Relaxed structures: MnGa12

In MnGa12, one Mn atom in 4 was replaced by Fe, Co or Cu. All runs used one cell of 52 atoms, in which the atoms and the lattice relaxed.

Fe substituting for Mn in MnGa12 (Im-3), 1 in 4, spin-polarized, relaxed in r2SCAN:
{"group": "Fm-3", "cell": {"a": 15.214}, "sites": [["Fe", "4a", 0, 0, 0], ["Ga", "48h", 0, 0.1515, 0.0957], ["Ga", "48h", 0, 0.1526, 0.402], ["Ga", "96i", 0.0968, 0.1527, 0.2493], ["Mn", "4b", 0, 0, 0.5], ["Mn", "8c", 0.25, 0.25, 0.25]]}

Fe substituting for Mn in MnGa12 (Im-3), 1 in 4, spin-polarized, relaxed in PBEsol (doubtful):
{"group": "Fm-3", "cell": {"a": 14.967}, "sites": [["Fe", "4a", 0, 0, 0], ["Ga", "48h", 0, 0.1527, 0.4055], ["Ga", "48h", 0, 0.1533, 0.0939], ["Ga", "96i", 0.0967, 0.1557, 0.25], ["Mn", "4b", 0, 0, 0.5], ["Mn", "8c", 0.25, 0.25, 0.25]]}

Co substituting for Mn in MnGa12 (Im-3), 1 in 4, spin-polarized, relaxed in r2SCAN (doubtful):
{"group": "Fm-3", "cell": {"a": 15.175}, "sites": [["Co", "4a", 0, 0, 0], ["Ga", "48h", 0, 0.151, 0.0955], ["Ga", "48h", 0, 0.1514, 0.401], ["Ga", "96i", 0.0973, 0.1518, 0.2492], ["Mn", "4b", 0, 0, 0.5], ["Mn", "8c", 0.25, 0.25, 0.25]]}

Co substituting for Mn in MnGa12 (Im-3), 1 in 4, spin-polarized, relaxed in PBEsol (doubtful):
{"group": "Fm-3", "cell": {"a": 14.966}, "sites": [["Co", "4a", 0, 0, 0], ["Ga", "48h", 0, 0.1523, 0.4052], ["Ga", "48h", 0, 0.1536, 0.0938], ["Ga", "96i", 0.0967, 0.1556, 0.25], ["Mn", "4b", 0, 0, 0.5], ["Mn", "8c", 0.25, 0.25, 0.25]]}

Cu substituting for Mn in MnGa12 (Im-3), 1 in 4, spin-polarized, relaxed in r2SCAN:
{"group": "Fm-3", "cell": {"a": 15.243}, "sites": [["Cu", "4a", 0, 0, 0], ["Ga", "48h", 0, 0.1514, 0.4021], ["Ga", "48h", 0, 0.1545, 0.0951], ["Ga", "96i", 0.0966, 0.1533, 0.2496], ["Mn", "4b", 0, 0, 0.5], ["Mn", "8c", 0.25, 0.25, 0.25]]}

Cu substituting for Mn in MnGa12 (Im-3), 1 in 4, spin-polarized, relaxed in PBEsol (doubtful):
{"group": "Fm-3", "cell": {"a": 15.039}, "sites": [["Cu", "4a", 0, 0, 0], ["Ga", "48h", 0, 0.1516, 0.4054], ["Ga", "48h", 0, 0.1571, 0.0943], ["Ga", "96i", 0.0967, 0.1559, 0.2503], ["Mn", "4b", 0, 0, 0.5], ["Mn", "8c", 0.25, 0.25, 0.25]]}
